Relaxed surfaces of PtNi2Si6 (Immm)

Miller indices refer to the conventional cell with roughly a = 3.9 Å, b = 11.6 Å, c = 5.5 Å. A slab's termination, or an adsorbate's site, needn't be the most stable one. Unless it was free, the lattice is the bulk crystal's, which may come from another functional.

A (010) slab (4 Ni, 2 Pt and 12 Si atoms), relaxed in RPBE with the first 6 atoms held:
18
Lattice="3.9585 0 0 0 5.6557 0 0 0 24.0476" pbc="T T F"
Pt 0 0 11.026
Si 1.979 1.531 11.026
Si 1.979 4.125 11.026
Ni 1.979 2.828 13.022
Si 0 1.481 13.076
Si 0 4.174 13.076
Si 1.979 1.461 7.097
Si 1.979 4.195 7.097
Ni 0 0 7.169
Si 0 1.464 8.92
Si 0 4.192 8.92
Ni 1.979 2.828 9.113
Ni 0 0 14.861
Si 1.979 1.331 14.916
Si 1.979 4.325 14.916
Pt 1.979 2.828 16.833
Si 0 1.239 16.956
Si 0 4.416 16.956

A (010) slab with H added as an adsorbate (1 H, 8 Ni, 4 Pt and 24 Si atoms), relaxed in RPBE with the first 24 atoms held:
37
Lattice="3.9585 5.6557 0 -3.9585 5.6557 0 0 0 24.0476" pbc="T T F"
Si 0 1.239 5.842
Si 0 4.416 5.842
Si 0 6.895 5.842
Si 0 10.072 5.842
Pt -1.979 2.828 5.964
Pt 1.979 2.828 5.964
Ni 0 0 7.937
Si -1.979 4.325 7.882
Si 1.979 4.325 7.882
Ni 0 5.656 7.937
Si -1.979 6.986 7.882
Si 1.979 6.986 7.882
Si 0 1.481 9.721
Si 0 4.174 9.721
Si 0 7.137 9.721
Si 0 9.83 9.721
Ni -1.979 2.828 9.776
Ni 1.979 2.828 9.776
Pt 0 0 11.772
Si -1.979 4.125 11.772
Si 1.979 4.125 11.772
Pt 0 5.656 11.772
Si -1.979 7.187 11.772
Si 1.979 7.187 11.772
Ni 1.979 2.871 13.731
Ni 1.979 8.474 13.693
Si 0.004 1.518 13.818
Si -0.004 7.173 13.818
Si -0.029 4.186 13.861
Si 0.029 9.841 13.861
Ni 0.014 0.059 15.535
Ni -0.014 5.714 15.535
Si 1.979 4.462 15.57
Si -1.979 6.965 15.586
Si -1.979 4.285 15.658
Si 1.979 7.081 15.729
H 1.979 3.715 16.885

A (010) slab with H added as an adsorbate (1 H, 8 Ni, 4 Pt and 24 Si atoms), relaxed in RPBE with the first 24 atoms held:
37
Lattice="3.9585 5.6557 0 -3.9585 5.6557 0 0 0 24.0476" pbc="T T F"
Si 0 1.239 5.842
Si 0 4.416 5.842
Si 0 6.895 5.842
Si 0 10.072 5.842
Pt -1.979 2.828 5.964
Pt 1.979 2.828 5.964
Ni 0 0 7.937
Si -1.979 4.325 7.882
Si 1.979 4.325 7.882
Ni 0 5.656 7.937
Si -1.979 6.986 7.882
Si 1.979 6.986 7.882
Si 0 1.481 9.721
Si 0 4.174 9.721
Si 0 7.137 9.721
Si 0 9.83 9.721
Ni -1.979 2.828 9.776
Ni 1.979 2.828 9.776
Pt 0 0 11.772
Si -1.979 4.125 11.772
Si 1.979 4.125 11.772
Pt 0 5.656 11.772
Si -1.979 7.187 11.772
Si 1.979 7.187 11.772
Ni -1.979 2.828 13.682
Ni 1.979 2.828 13.689
Si -0.009 1.483 13.864
Si -0.009 4.173 13.864
Si 0.009 7.138 13.864
Si 0.009 9.829 13.864
Ni 0 0 15.595
Si 1.979 4.344 15.629
Ni 0 5.656 15.595
Si -1.979 6.967 15.629
Si -1.979 4.209 15.714
Si 1.979 7.102 15.714
H 1.979 2.828 16.519

A (010) slab with H added as an adsorbate (1 H, 8 Ni, 4 Pt and 24 Si atoms), relaxed in RPBE with the first 24 atoms held:
37
Lattice="3.9585 5.6557 0 -3.9585 5.6557 0 0 0 24.0476" pbc="T T F"
Si -1.979 4.195 5.847
Si 1.979 4.195 5.847
Si -1.979 7.117 5.847
Si 1.979 7.117 5.847
Ni 0 0 5.919
Ni 0 5.656 5.919
Si 0 1.464 7.67
Si 0 4.192 7.67
Si 0 7.12 7.67
Si 0 9.848 7.67
Ni -1.979 2.828 7.863
Ni 1.979 2.828 7.863
Pt 0 0 9.776
Si -1.979 4.125 9.776
Si 1.979 4.125 9.776
Pt 0 5.656 9.776
Si -1.979 7.187 9.776
Si 1.979 7.187 9.776
Si 0 1.481 11.826
Ni -1.979 2.828 11.772
Ni 1.979 2.828 11.772
Si 0 4.174 11.826
Si 0 7.137 11.826
Si 0 9.83 11.826
Ni 0 0 13.622
Ni 0 5.656 13.622
Si -1.979 4.329 13.66
Si 1.979 4.268 13.709
Si -1.979 7.043 13.709
Si 1.979 6.982 13.66
Pt -1.979 2.828 15.585
Si -0.017 1.232 15.73
Pt 1.979 2.828 15.74
Si -0.017 4.424 15.73
Si 0.017 6.888 15.73
Si 0.017 10.079 15.73
H 1.979 2.828 17.376

A (010) slab with CO added as an adsorbate (1 C, 8 Ni, 1 O, 4 Pt and 24 Si atoms), relaxed in RPBE with the first 24 atoms held:
38
Lattice="3.9585 5.6557 0 -3.9585 5.6557 0 0 0 24.0476" pbc="T T F"
Si 0 1.239 5.842
Si 0 4.416 5.842
Si 0 6.895 5.842
Si 0 10.072 5.842
Pt -1.979 2.828 5.964
Pt 1.979 2.828 5.964
Ni 0 0 7.937
Si -1.979 4.325 7.882
Si 1.979 4.325 7.882
Ni 0 5.656 7.937
Si -1.979 6.986 7.882
Si 1.979 6.986 7.882
Si 0 1.481 9.721
Si 0 4.174 9.721
Si 0 7.137 9.721
Si 0 9.83 9.721
Ni -1.979 2.828 9.776
Ni 1.979 2.828 9.776
Pt 0 0 11.772
Si -1.979 4.125 11.772
Si 1.979 4.125 11.772
Pt 0 5.656 11.772
Si -1.979 7.187 11.772
Si 1.979 7.187 11.772
Ni 1.979 2.828 13.683
Ni 1.979 8.483 13.683
Si 0 1.466 13.847
Si 0 9.845 13.846
Si 0 4.249 13.952
Si 0 7.062 13.952
Ni -3.958 5.655 15.62
Si -2.034 4.153 15.712
Si 2.034 4.154 15.712
Si -2.034 7.157 15.712
Si 2.034 7.156 15.712
Ni 0 5.654 15.872
C -0.001 5.648 17.693
O -0.002 5.642 18.847

A (010) slab with CO added as an adsorbate (1 C, 8 Ni, 1 O, 4 Pt and 24 Si atoms), relaxed in RPBE with the first 24 atoms held:
38
Lattice="3.9585 5.6557 0 -3.9585 5.6557 0 0 0 24.0476" pbc="T T F"
Si 0 1.239 5.842
Si 0 4.416 5.842
Si 0 6.895 5.842
Si 0 10.072 5.842
Pt -1.979 2.828 5.964
Pt 1.979 2.828 5.964
Ni 0 0 7.937
Si -1.979 4.325 7.882
Si 1.979 4.325 7.882
Ni 0 5.656 7.937
Si -1.979 6.986 7.882
Si 1.979 6.986 7.882
Si 0 1.481 9.721
Si 0 4.174 9.721
Si 0 7.137 9.721
Si 0 9.83 9.721
Ni -1.979 2.828 9.776
Ni 1.979 2.828 9.776
Pt 0 0 11.772
Si -1.979 4.125 11.772
Si 1.979 4.125 11.772
Pt 0 5.656 11.772
Si -1.979 7.187 11.772
Si 1.979 7.187 11.772
Ni -1.977 2.828 13.701
Ni -1.978 8.483 13.686
Si -0.014 1.502 13.845
Si -0.014 4.153 13.845
Si 0.018 7.159 13.843
Si 0.018 9.808 13.843
Ni -3.953 5.653 15.538
Ni 0.006 5.658 15.538
Si 1.984 4.382 15.574
Si -1.974 6.929 15.574
Si -1.973 4.268 15.725
Si 1.986 7.043 15.725
C 1.972 2.828 16.881
O 1.948 2.828 18.078
